Relaxed structures from a DFT study of Li on Al's site next to O on N's site in AlN (P63mc)

They can include metastable forms and reference structures, such as a clean host or a free molecule. Learned potentials proposed many of the starting structures, and made any amorphous part.

A periodic cell (Al149LiN149O, charge +1, net moment 2 μB), relaxed in r2SCAN:
300
Lattice="15.5355 0 0 -7.7677 13.4541 0 0 0 14.9367" pbc="T T T"
Al 0.004 1.791 -0.001
Al 3.103 1.797 0
Al 6.199 1.803 0.003
Al 9.28 1.814 0.023
Al 12.457 1.808 0.028
Al -1.546 4.488 0.005
Al 1.554 4.484 0
Al 4.656 4.487 0
Al 7.758 4.491 0.003
Al 10.872 4.485 0.003
Al -3.107 7.175 0.001
Al 0 7.167 0.005
Al 3.111 7.173 -0.001
Al 6.22 7.167 0
Al 9.326 7.172 0
Al 1.555 9.834 0.028
Al -4.655 9.864 0
Al -1.556 9.868 0.003
Al 7.785 9.856 -0.001
Al -6.204 12.556 0
Al -3.118 12.562 0.003
Al -0.038 12.582 0.023
N -0.006 1.789 1.897
N 3.102 1.795 1.899
N 6.207 1.798 1.902
N 9.307 1.804 1.91
N 12.431 1.798 1.91
N -1.554 4.485 1.901
N 1.551 4.486 1.899
N 4.656 4.488 1.899
N 7.762 4.489 1.902
N 10.873 4.483 1.902
N -3.107 7.175 1.9
N -0.001 7.175 1.901
N 3.108 7.183 1.897
N 6.212 7.179 1.898
N 9.321 7.175 1.899
N -4.661 9.866 1.899
N -1.553 9.868 1.902
N 1.551 9.862 1.91
N 4.664 9.879 1.875
N 7.77 9.865 1.896
N 6.204 12.547 1.875
N -6.219 12.557 1.898
N -3.114 12.559 1.902
N -0.016 12.564 1.91
N 3.095 12.564 2.009
Al 1.552 0.897 2.491
Al 4.654 0.899 2.493
Al 7.756 0.903 2.504
Al 10.864 0.92 2.487
Al 13.98 0.894 2.494
Al -0.001 3.587 2.491
Al 3.104 3.589 2.491
Al 6.209 3.592 2.493
Al 9.315 3.599 2.498
Al 12.428 3.596 2.498
Al -1.555 6.279 2.493
Al 1.554 6.279 2.491
Al 4.66 6.28 2.491
Al 7.767 6.282 2.492
Al 10.875 6.28 2.491
Al -3.108 8.968 2.491
Al -0.007 8.965 2.498
Al 3.108 8.972 2.494
Al 6.22 8.969 2.489
Al 9.325 8.967 2.491
Al -4.664 11.659 2.492
Al -1.567 11.66 2.498
Al 1.528 11.657 2.487
Al 4.668 11.656 2.495
Al 7.771 11.655 2.489
N 1.551 0.897 4.389
N 4.657 0.898 4.391
N 7.763 0.899 4.398
N 10.871 0.904 4.395
N 13.98 0.892 4.389
N -0.002 3.587 4.39
N 3.105 3.589 4.389
N 6.211 3.59 4.391
N 9.318 3.592 4.394
N 12.428 3.589 4.394
N -1.554 6.278 4.391
N 1.554 6.28 4.39
N 4.659 6.281 4.389
N 7.766 6.281 4.39
N 10.874 6.279 4.39
N -3.108 8.969 4.39
N -0.001 8.969 4.394
N 3.11 8.973 4.389
N 6.21 8.973 4.386
N 9.319 8.97 4.389
N -4.664 11.66 4.39
N -1.559 11.66 4.394
N 1.545 11.659 4.395
N 4.66 11.66 4.393
N 7.762 11.662 4.386
Al 0 1.794 4.98
Al 3.104 1.795 4.98
Al 6.207 1.798 4.983
Al 9.315 1.8 4.985
Al 12.429 1.796 4.983
Al -1.553 4.486 4.982
Al 1.552 4.485 4.98
Al 4.658 4.486 4.98
Al 7.763 4.488 4.982
Al 10.873 4.487 4.983
Al -3.108 7.176 4.981
Al -0.001 7.174 4.982
Al 3.107 7.175 4.98
Al 6.213 7.176 4.98
Al 9.321 7.176 4.98
Al -4.661 9.866 4.98
Al -1.557 9.866 4.983
Al 1.552 9.864 4.983
Al 4.66 9.863 4.987
Al 7.767 9.866 4.979
Al -6.216 12.558 4.98
Al -3.112 12.559 4.982
Al -0.009 12.56 4.985
Al 3.101 12.561 4.974
Al 6.217 12.559 4.987
N -0.002 1.793 6.88
N 3.105 1.794 6.879
N 6.211 1.795 6.881
N 9.321 1.794 6.885
N 12.428 1.792 6.884
N -1.554 4.484 6.881
N 1.552 4.485 6.879
N 4.659 4.486 6.879
N 7.766 4.485 6.881
N 10.874 4.485 6.881
N -3.107 7.175 6.88
N 0 7.175 6.881
N 3.106 7.177 6.88
N 6.213 7.177 6.879
N 9.321 7.175 6.879
N -4.661 9.866 6.879
N -1.554 9.866 6.881
N 1.554 9.867 6.884
N 4.661 9.868 6.885
N 7.767 9.866 6.879
N -6.216 12.557 6.879
N -3.109 12.558 6.881
N 0 12.557 6.885
N 3.108 12.557 6.88
N 6.213 12.556 6.885
Al 1.553 0.897 7.468
Al 4.658 0.898 7.469
Al 7.764 0.899 7.467
Al 10.874 0.896 7.47
Al 13.983 0.898 7.47
Al 0 3.588 7.469
Al 3.106 3.588 7.468
Al 6.212 3.589 7.469
Al 9.32 3.591 7.468
Al 12.428 3.59 7.468
Al -1.554 6.279 7.469
Al 1.553 6.278 7.469
Al 4.66 6.278 7.468
Al 7.768 6.279 7.468
Al 10.875 6.279 7.469
Al -3.108 8.968 7.469
Al -0.002 8.968 7.468
Al 3.106 8.967 7.47
Al 6.217 8.968 7.47
Al 9.323 8.968 7.467
Al -4.661 11.659 7.468
Al -1.557 11.659 7.468
Al 1.554 11.661 7.47
Al 4.659 11.661 7.473
Al 7.77 11.658 7.47
N 1.553 0.896 9.369
N 4.659 0.897 9.369
N 7.766 0.898 9.368
N 10.875 0.891 9.379
N 13.983 0.895 9.372
N 0 3.587 9.37
N 3.106 3.588 9.369
N 6.213 3.588 9.369
N 9.322 3.587 9.369
N 12.428 3.587 9.369
N -1.553 6.278 9.37
N 1.554 6.279 9.37
N 4.661 6.279 9.369
N 7.769 6.277 9.368
N 10.876 6.277 9.369
N -3.106 8.969 9.369
N 0.001 8.97 9.369
N 3.109 8.969 9.372
N 6.217 8.968 9.371
N 9.324 8.968 9.368
N -4.659 11.659 9.368
N -1.553 11.66 9.369
N 1.558 11.662 9.379
N 4.663 11.658 9.382
N 7.77 11.658 9.371
Al 9.317 1.796 9.95
Al -0.004 12.56 9.95
Al 0.004 1.795 9.957
Al 3.107 1.795 9.956
Al 6.21 1.796 9.957
Al 12.431 1.796 9.95
Al -1.553 4.485 9.956
Al 1.554 4.484 9.957
Al 4.66 4.484 9.956
Al 7.767 4.484 9.956
Al 10.875 4.485 9.957
Al -3.107 7.175 9.957
Al 0 7.174 9.956
Al 3.107 7.171 9.957
Al 6.216 7.17 9.955
Al 9.323 7.174 9.956
Al -4.658 9.865 9.956
Al -1.554 9.866 9.957
Al 1.553 9.863 9.95
Al 4.665 9.858 9.953
Al 7.773 9.863 9.955
Al -6.209 12.558 9.955
Al -3.107 12.558 9.956
Al 3.111 12.554 9.961
Al 6.223 12.557 9.953
N 0 1.792 11.859
N 3.106 1.795 11.857
N 6.211 1.795 11.858
N 9.316 1.791 11.852
N 12.431 1.791 11.854
N -1.554 4.483 11.858
N 1.552 4.485 11.859
N 4.659 4.485 11.857
N 7.767 4.482 11.857
N 10.875 4.481 11.859
N -3.106 7.174 11.858
N 0.001 7.176 11.858
N 3.108 7.176 11.859
N 6.217 7.17 11.855
N 9.324 7.172 11.857
N -4.657 9.865 11.857
N -1.55 9.868 11.859
N 1.557 9.865 11.855
N 4.667 9.86 11.865
N 7.774 9.863 11.856
N 3.128 12.545 11.897
N -6.209 12.557 11.855
N -3.105 12.559 11.857
N 0 12.563 11.852
N 6.223 12.554 11.865
Al 1.556 0.896 12.444
Al 4.658 0.898 12.446
Al 7.76 0.901 12.446
Al 10.871 0.901 12.42
Al 13.985 0.9 12.439
Al 0.001 3.588 12.445
Al 3.106 3.588 12.446
Al 6.212 3.589 12.446
Al 9.319 3.588 12.445
Al 12.428 3.589 12.443
Al -1.553 6.278 12.444
Al 1.553 6.277 12.445
Al 4.662 6.276 12.444
Al 7.772 6.275 12.444
Al 10.877 6.277 12.446
Al -3.105 8.968 12.446
Al -0.001 8.968 12.443
Al 3.106 8.965 12.439
Al 6.229 8.957 12.439
Al 9.33 8.964 12.444
Al 4.691 11.643 12.401
Al -4.655 11.658 12.444
Al -1.555 11.661 12.445
Al 1.548 11.661 12.42
Al 7.786 11.653 12.439
N 1.551 0.894 14.346
N 4.654 0.899 14.347
N 7.755 0.904 14.349
N 13.972 0.875 14.344
N 10.867 1.057 14.311
N -0.002 3.583 14.347
N 3.104 3.589 14.346
N 6.209 3.592 14.347
N 9.312 3.598 14.347
N 12.432 3.591 14.346
N -1.553 6.278 14.346
N 1.557 6.282 14.347
N 4.662 6.282 14.346
N 7.771 6.279 14.345
N 10.878 6.275 14.347
N -3.103 8.968 14.347
N -0.001 8.964 14.346
N 3.121 8.988 14.344
N 6.229 8.962 14.341
N 9.33 8.964 14.344
N 1.411 11.587 14.311
O 4.818 11.569 14.277
N -4.66 11.657 14.345
N -1.567 11.662 14.347
N 7.781 11.651 14.341
Li 3.207 12.5 14.839
Al 4.686 9.823 14.933
Al 6.264 12.556 14.933

A periodic cell (Al149LiN149O, net moment 1 μB), relaxed in r2SCAN:
300
Lattice="15.5355 0 0 -7.7677 13.4541 0 0 0 14.9367" pbc="T T T"
Al 0 1.795 0.001
Al 3.106 1.795 0.001
Al 6.214 1.795 0.001
Al 9.32 1.794 0
Al 12.428 1.793 0.002
Al -1.553 4.485 0
Al 1.553 4.485 0.001
Al 4.661 4.486 0
Al 7.768 4.479 0.011
Al 10.875 4.481 -0.001
Al 0.002 7.176 0.001
Al 3.107 7.177 0.001
Al 6.209 7.18 0.011
Al -1.552 9.868 0
Al 1.553 9.867 0.001
Al 4.659 9.867 0
Al 7.764 9.87 -0.001
Al -6.214 12.559 0
Al -3.106 12.56 0.001
Al 0 12.558 0.001
Al 3.106 12.558 0.001
Al 6.213 12.559 0.002
N -0.001 1.794 1.901
N 3.106 1.794 1.901
N 6.213 1.796 1.901
N 9.32 1.795 1.9
N 12.427 1.794 1.901
N -1.554 4.485 1.9
N 1.552 4.485 1.901
N 4.66 4.486 1.901
N 7.766 4.486 1.907
N 10.872 4.485 1.9
N -3.109 7.175 1.899
N -0.001 7.176 1.901
N 3.108 7.175 1.901
N 6.214 7.175 1.907
N 9.319 7.175 1.894
N -4.663 9.866 1.899
N -1.554 9.867 1.9
N 1.553 9.866 1.901
N 4.66 9.866 1.9
N 7.766 9.865 1.9
N -6.215 12.558 1.9
N -3.108 12.558 1.901
N -0.001 12.558 1.901
N 3.106 12.557 1.901
N 6.212 12.557 1.901
Al 1.552 0.896 2.491
Al 4.659 0.896 2.49
Al 7.767 0.897 2.49
Al 10.874 0.897 2.49
Al 13.981 0.897 2.491
Al -0.002 3.588 2.491
Al 3.105 3.587 2.49
Al 6.212 3.587 2.494
Al 9.322 3.587 2.493
Al 12.428 3.588 2.49
Al -1.555 6.279 2.49
Al 1.551 6.279 2.49
Al 4.658 6.278 2.494
Al 7.771 6.281 2.497
Al 10.872 6.281 2.491
Al -3.108 8.97 2.49
Al -0.002 8.97 2.491
Al 3.106 8.97 2.49
Al 6.213 8.972 2.493
Al 9.321 8.967 2.491
Al -4.662 11.66 2.49
Al -1.555 11.66 2.491
Al 1.552 11.66 2.491
Al 4.659 11.661 2.49
Al 7.767 11.661 2.49
N 1.551 0.896 4.391
N 4.658 0.896 4.39
N 7.766 0.897 4.39
N 10.873 0.897 4.39
N 13.98 0.897 4.39
N -0.003 3.588 4.391
N 3.104 3.587 4.39
N 6.212 3.587 4.394
N 9.319 3.587 4.393
N 12.426 3.588 4.388
N -1.558 6.279 4.389
N 1.55 6.278 4.39
N 4.658 6.278 4.394
N 7.767 6.279 4.403
N 10.868 6.281 4.392
N -3.11 8.969 4.388
N -0.002 8.969 4.39
N 3.105 8.969 4.39
N 6.212 8.969 4.393
N 9.319 8.964 4.392
N -4.664 11.658 4.389
N -1.556 11.66 4.39
N 1.552 11.66 4.39
N 4.659 11.66 4.39
N 7.766 11.659 4.388
Al -0.003 1.793 4.981
Al 3.104 1.792 4.98
Al 6.211 1.79 4.979
Al 9.32 1.792 4.98
Al 12.427 1.795 4.98
Al -1.557 4.486 4.983
Al 1.549 4.484 4.98
Al 4.656 4.483 4.98
Al 7.766 4.481 4.979
Al 10.875 4.487 4.983
Al -3.111 7.176 4.985
Al -0.005 7.175 4.981
Al 3.101 7.176 4.979
Al 6.21 7.178 4.979
Al 9.323 7.177 5.002
Al -4.664 9.864 4.985
Al -1.558 9.865 4.982
Al 1.55 9.866 4.98
Al 4.658 9.868 4.98
Al 7.769 9.866 4.983
Al -6.216 12.555 4.983
Al -3.111 12.554 4.981
Al -0.003 12.556 4.98
Al 3.105 12.557 4.98
Al 6.213 12.557 4.98
N -0.003 1.793 6.88
N 3.104 1.792 6.88
N 6.211 1.791 6.879
N 9.318 1.793 6.881
N 12.426 1.793 6.878
N -1.558 4.485 6.882
N 1.55 4.484 6.88
N 4.655 4.483 6.88
N 7.762 4.481 6.889
N 10.871 4.48 6.875
N -3.111 7.177 6.878
N -0.003 7.176 6.879
N 3.102 7.176 6.879
N 6.208 7.174 6.889
N 9.307 7.168 6.918
N -4.662 9.863 6.878
N -1.556 9.866 6.88
N 1.551 9.866 6.879
N 4.657 9.866 6.881
N 7.761 9.867 6.875
N -6.217 12.555 6.882
N -3.109 12.555 6.879
N -0.002 12.557 6.879
N 3.105 12.557 6.88
N 6.211 12.557 6.878
Al 7.753 6.271 7.432
Al 1.55 0.894 7.471
Al 4.656 0.892 7.469
Al 7.765 0.894 7.468
Al 10.874 0.897 7.468
Al 13.979 0.896 7.47
Al -0.006 3.587 7.471
Al 3.099 3.584 7.468
Al 6.204 3.58 7.465
Al 9.327 3.586 7.465
Al 12.425 3.587 7.475
Al -1.56 6.281 7.477
Al 1.546 6.278 7.469
Al 4.647 6.275 7.465
Al 10.879 6.273 7.514
Al -3.112 8.967 7.477
Al -0.004 8.969 7.47
Al 3.103 8.97 7.468
Al 6.215 8.977 7.465
Al 9.317 8.977 7.514
Al -4.663 11.655 7.477
Al -1.557 11.658 7.47
Al 1.551 11.66 7.469
Al 4.659 11.662 7.468
Al 7.765 11.659 7.475
O 7.609 6.188 9.302
N 1.551 0.898 9.37
N 4.66 0.9 9.369
N 7.766 0.899 9.369
N 10.871 0.897 9.37
N 13.979 0.896 9.369
N -0.002 3.586 9.37
N 3.102 3.586 9.368
N 6.205 3.584 9.366
N 9.311 3.599 9.366
N 12.435 3.565 9.372
N 10.961 6.215 9.366
N -1.536 6.281 9.374
N 1.555 6.278 9.369
N 4.652 6.274 9.366
N -3.104 8.972 9.374
N 0.003 8.972 9.37
N 3.107 8.969 9.369
N 6.218 8.957 9.366
N 9.309 9.078 9.366
N -4.651 11.675 9.374
N -1.551 11.663 9.37
N 1.553 11.661 9.369
N 4.658 11.658 9.37
N 7.75 11.679 9.372
Li 9.33 7.182 9.779
Al 7.756 4.453 9.949
Al 6.18 7.183 9.949
Al -0.004 1.793 9.958
Al 3.103 1.791 9.958
Al 6.21 1.788 9.957
Al 9.32 1.796 9.956
Al 12.429 1.788 9.961
Al -1.559 4.487 9.955
Al 1.548 4.484 9.958
Al 4.649 4.479 9.957
Al 10.888 4.49 9.958
Al -3.118 7.168 9.955
Al 0.002 7.178 9.959
Al 3.099 7.177 9.957
Al -4.673 9.862 9.955
Al -1.556 9.866 9.958
Al 1.553 9.868 9.958
Al 4.661 9.866 9.956
Al 7.778 9.876 9.958
Al -6.216 12.553 9.955
Al -3.105 12.559 9.959
Al 0 12.557 9.958
Al 3.104 12.557 9.958
Al 6.209 12.563 9.961
N 7.764 4.497 11.834
N 6.222 7.168 11.834
N -0.001 1.794 11.859
N 3.107 1.795 11.859
N 6.216 1.798 11.858
N 9.319 1.798 11.857
N 12.428 1.789 11.862
N -1.553 4.484 11.86
N 1.554 4.486 11.859
N 4.659 4.485 11.856
N 10.88 4.471 11.864
N -3.09 7.18 11.864
N 0.009 7.178 11.861
N 3.11 7.176 11.858
N -4.649 9.88 11.864
N -1.549 9.87 11.861
N 1.556 9.868 11.859
N 4.662 9.863 11.857
N 7.757 9.88 11.864
N -6.215 12.559 11.86
N -3.101 12.565 11.861
N 0.002 12.56 11.859
N 3.106 12.557 11.859
N 6.208 12.561 11.862
N 9.325 7.179 12.055
Al 1.552 0.898 12.447
Al 4.661 0.9 12.449
Al 7.768 0.897 12.448
Al 10.874 0.897 12.448
Al -0.001 3.588 12.447
Al 3.104 3.587 12.448
Al 6.21 3.587 12.444
Al 9.325 3.591 12.444
Al 12.434 3.581 12.448
Al -1.544 6.28 12.446
Al 1.555 6.279 12.449
Al 4.657 6.277 12.444
Al 10.917 6.26 12.432
Al -3.103 8.973 12.446
Al 0.002 8.971 12.448
Al 3.107 8.971 12.448
Al 6.218 8.973 12.444
Al 9.325 9.017 12.432
Al -4.656 11.669 12.446
Al -1.552 11.662 12.448
Al 1.553 11.661 12.448
Al 4.66 11.661 12.448
Al 7.763 11.67 12.448
Al 13.981 0.897 12.45
Al 7.74 6.263 12.465
N 1.553 0.899 14.348
N 4.661 0.901 14.349
N 7.767 0.898 14.348
N 10.873 0.898 14.348
N 0.001 3.588 14.348
N 3.109 3.59 14.348
N 6.217 3.591 14.344
N 9.316 3.59 14.344
N 12.429 3.586 14.35
N -1.549 6.278 14.348
N 1.556 6.279 14.349
N 4.664 6.281 14.344
N 10.881 6.276 14.347
N -3.105 8.972 14.349
N 0.001 8.97 14.349
N 3.107 8.969 14.348
N 6.213 8.965 14.344
N 9.321 8.978 14.347
N -4.66 11.666 14.348
N -1.553 11.663 14.349
N 1.553 11.661 14.348
N 4.66 11.659 14.348
N 7.766 11.663 14.35
N 13.982 0.898 14.35
N 7.762 6.276 14.357
Al -3.101 7.179 14.935
Al 9.327 7.18 14.926
Al -4.655 9.872 14.935

A periodic cell (Al149LiN149O, charge -1), relaxed in r2SCAN:
300
Lattice="15.5355 0 0 -7.7677 13.4541 0 0 0 14.9367" pbc="T T T"
Al -0.009 1.79 0.001
Al 3.105 1.795 0.002
Al 6.22 1.79 0.001
Al 12.397 1.791 -0.001
Al -1.553 4.487 0.005
Al 1.553 4.485 0.002
Al 4.658 4.485 0.002
Al 7.765 4.485 0.004
Al -3.105 7.174 0.001
Al -0.002 7.174 0.005
Al 3.105 7.185 0.001
Al 6.214 7.173 0.003
Al 9.323 7.172 0.002
Al 4.665 9.847 0.002
Al -4.657 9.867 0.002
Al 1.54 9.895 -0.001
Al 7.773 9.863 0.002
Al -6.213 12.558 0.003
Al -3.109 12.559 0.004
Li 3.043 12.594 0.028
Al 6.233 12.563 0.002
N -0.004 1.79 1.901
N 3.103 1.795 1.903
N 6.209 1.796 1.903
N 9.315 1.8 1.906
N 12.434 1.802 1.907
N -1.551 4.487 1.906
N 1.553 4.485 1.903
N 4.657 4.487 1.903
N 7.762 4.49 1.905
N 10.874 4.487 1.902
N -3.108 7.176 1.903
N -0.001 7.172 1.906
N 3.108 7.18 1.901
N 6.212 7.179 1.903
N 9.32 7.176 1.903
N -4.662 9.867 1.903
N -1.556 9.866 1.902
N 1.549 9.857 1.907
N 4.666 9.878 1.884
N 7.769 9.865 1.901
N 6.207 12.546 1.884
N -6.218 12.557 1.903
N -3.115 12.559 1.905
N -0.009 12.559 1.906
N 3.117 12.551 2.04
Al 1.55 0.897 2.49
Al 4.661 0.898 2.49
Al 7.773 0.893 2.483
Al 10.873 0.873 2.471
Al 13.968 0.894 2.485
Al -0.003 3.586 2.49
Al 3.105 3.588 2.491
Al 6.213 3.587 2.49
Al 9.32 3.582 2.485
Al 12.427 3.584 2.488
Al -1.554 6.278 2.493
Al 1.553 6.282 2.49
Al 4.658 6.281 2.49
Al 7.766 6.279 2.492
Al 10.875 6.276 2.489
Al -3.105 8.97 2.489
Al 0.002 8.972 2.488
Al 3.103 8.982 2.485
Al 6.212 8.975 2.489
Al 9.322 8.969 2.492
Al -4.662 11.661 2.492
Al -1.55 11.664 2.485
Al 1.573 11.673 2.471
Al 4.634 11.675 2.508
Al 7.762 11.659 2.489
N 1.552 0.897 4.392
N 4.657 0.898 4.391
N 7.764 0.899 4.391
N 10.874 0.92 4.401
N 13.983 0.892 4.389
N 0 3.587 4.392
N 3.106 3.588 4.392
N 6.211 3.59 4.391
N 9.317 3.595 4.39
N 12.43 3.593 4.392
N -1.555 6.279 4.393
N 1.554 6.278 4.392
N 4.66 6.279 4.392
N 7.766 6.281 4.393
N 10.874 6.281 4.391
N -3.11 8.969 4.391
N -0.004 8.965 4.392
N 3.112 8.971 4.389
N 6.214 8.968 4.39
N 9.32 8.97 4.393
N 1.533 11.649 4.401
N 4.684 11.647 4.415
N -4.664 11.66 4.393
N -1.562 11.659 4.39
N 7.769 11.66 4.39
Al 3.103 12.559 4.927
Al -0.004 1.792 4.978
Al 3.106 1.794 4.98
Al 6.215 1.793 4.976
Al 9.322 1.796 4.973
Al 12.424 1.795 4.975
Al -1.555 4.485 4.979
Al 1.552 4.485 4.98
Al 4.66 4.485 4.98
Al 7.767 4.485 4.978
Al 10.873 4.484 4.976
Al -3.108 7.176 4.98
Al -0.001 7.176 4.979
Al 3.107 7.179 4.978
Al 6.213 7.176 4.98
Al 9.321 7.175 4.98
Al -4.661 9.866 4.98
Al -1.554 9.868 4.976
Al 1.55 9.869 4.975
Al 4.663 9.866 4.989
Al 7.766 9.867 4.98
Al -6.215 12.557 4.98
Al -3.108 12.557 4.978
Al -0.002 12.555 4.973
Al 6.215 12.555 4.989
N 0 1.794 6.879
N 3.105 1.794 6.881
N 6.21 1.796 6.877
N 9.317 1.797 6.877
N 12.432 1.796 6.88
N -1.553 4.486 6.88
N 1.553 4.485 6.881
N 4.659 4.486 6.881
N 7.765 4.486 6.879
N 10.874 4.486 6.878
N -3.108 7.176 6.881
N -0.001 7.174 6.88
N 3.107 7.174 6.879
N 6.214 7.176 6.882
N 9.321 7.176 6.881
N -4.661 9.866 6.881
N -1.556 9.866 6.878
N 1.553 9.861 6.88
N 4.661 9.862 6.889
N 7.767 9.866 6.882
N -6.215 12.557 6.882
N -3.11 12.558 6.879
N -0.005 12.559 6.877
N 3.108 12.557 6.857
N 6.218 12.558 6.889
Al 1.552 0.897 7.47
Al 4.661 0.897 7.469
Al 7.767 0.897 7.464
Al 10.873 0.892 7.454
Al 13.981 0.899 7.47
Al -0.001 3.588 7.469
Al 3.106 3.588 7.47
Al 6.214 3.587 7.469
Al 9.321 3.586 7.467
Al 12.427 3.587 7.467
Al -1.554 6.279 7.47
Al 1.552 6.279 7.469
Al 4.659 6.279 7.47
Al 7.767 6.277 7.47
Al 10.875 6.277 7.47
Al -3.106 8.97 7.47
Al 0 8.971 7.467
Al 3.105 8.969 7.47
Al 6.213 8.969 7.474
Al 9.321 8.969 7.471
Al -4.66 11.661 7.47
Al -1.553 11.661 7.467
Al 1.557 11.664 7.454
Al 4.653 11.664 7.461
Al 7.767 11.661 7.474
N 1.553 0.897 9.37
N 4.659 0.897 9.368
N 7.764 0.899 9.359
N 10.874 0.894 9.358
N 13.984 0.896 9.369
N 0 3.588 9.369
N 3.106 3.588 9.37
N 6.213 3.588 9.368
N 9.321 3.589 9.365
N 12.427 3.589 9.365
N -1.554 6.279 9.369
N 1.553 6.279 9.369
N 4.66 6.278 9.37
N 7.767 6.278 9.37
N 10.875 6.278 9.371
N -3.107 8.969 9.371
N -0.002 8.969 9.365
N 3.108 8.968 9.369
N 6.215 8.969 9.375
N 9.322 8.969 9.371
N -4.661 11.66 9.37
N -1.555 11.659 9.365
N 1.556 11.662 9.358
N 4.659 11.661 9.369
N 7.768 11.659 9.375
Al -0.002 1.794 9.961
Al 3.108 1.793 9.96
Al 6.217 1.792 9.96
Al 9.321 1.79 9.956
Al 12.423 1.792 9.956
Al -1.557 4.484 9.96
Al 1.552 4.485 9.96
Al 4.661 4.484 9.96
Al 7.769 4.481 9.961
Al 10.874 4.481 9.962
Al -3.107 7.175 9.961
Al -0.001 7.178 9.96
Al 3.105 7.177 9.961
Al 6.214 7.173 9.96
Al 9.322 7.173 9.961
Al -4.659 9.866 9.961
Al -1.551 9.869 9.962
Al 1.552 9.872 9.956
Al 4.658 9.868 9.956
Al 7.769 9.865 9.962
Al -6.213 12.558 9.96
Al -3.104 12.557 9.96
Al 0.003 12.559 9.956
Al 3.102 12.56 9.969
Al 6.211 12.559 9.956
N 9.315 1.793 11.843
N 12.433 1.795 11.843
N 1.554 9.861 11.843
N -0.003 12.562 11.843
N 0 1.793 11.86
N 3.106 1.794 11.86
N 6.211 1.795 11.858
N -1.554 4.485 11.858
N 1.553 4.485 11.86
N 4.659 4.485 11.86
N 7.766 4.485 11.858
N 10.874 4.482 11.86
N -3.107 7.175 11.86
N -0.001 7.175 11.858
N 3.107 7.176 11.86
N 6.214 7.175 11.86
N 9.321 7.174 11.86
N -4.66 9.866 11.86
N -1.552 9.868 11.86
N 4.662 9.868 11.864
N 7.769 9.865 11.861
N -6.214 12.557 11.86
N -3.108 12.558 11.858
N 3.115 12.552 11.872
N 6.213 12.555 11.864
Al 13.972 0.903 12.444
Al -0.003 3.588 12.45
Al 3.106 3.588 12.45
Al 1.551 6.281 12.45
Al 3.097 8.975 12.444
Al 6.216 8.967 12.448
Al 4.658 11.661 12.423
Al 7.771 11.659 12.448
Al 1.552 0.898 12.45
Al 4.663 0.897 12.451
Al 7.773 0.893 12.452
Al 10.872 0.902 12.493
Al 6.215 3.586 12.451
Al 9.321 3.576 12.457
Al 12.427 3.58 12.456
Al -1.553 6.278 12.451
Al 4.659 6.279 12.45
Al 7.769 6.274 12.451
Al 10.876 6.274 12.452
Al -3.102 8.97 12.452
Al 0.006 8.974 12.456
Al 9.325 8.967 12.45
Al -4.657 11.661 12.451
Al -1.544 11.666 12.457
Al 1.548 11.66 12.493
N 7.761 0.901 14.347
N 13.974 0.883 14.344
N 10.88 1.011 14.318
N 0.001 3.585 14.35
N 3.105 3.589 14.349
N 1.556 6.279 14.35
N 7.764 6.283 14.35
N 3.115 8.983 14.344
N 6.218 8.967 14.348
N 9.323 8.968 14.35
N 1.457 11.598 14.318
O 4.829 11.563 14.274
N -4.667 11.66 14.35
N 7.772 11.657 14.348
N 1.55 0.897 14.35
N 4.654 0.9 14.35
N 6.208 3.591 14.35
N 9.306 3.606 14.352
N 12.445 3.606 14.352
N -1.552 6.277 14.35
N 4.658 6.281 14.35
N 10.875 6.279 14.351
N -0.008 8.946 14.352
N -3.108 8.968 14.351
N -1.577 11.664 14.352
Al 9.344 1.78 14.931
Al 10.874 4.475 14.934
Al -1.546 9.872 14.934
Al 0.023 12.544 14.931
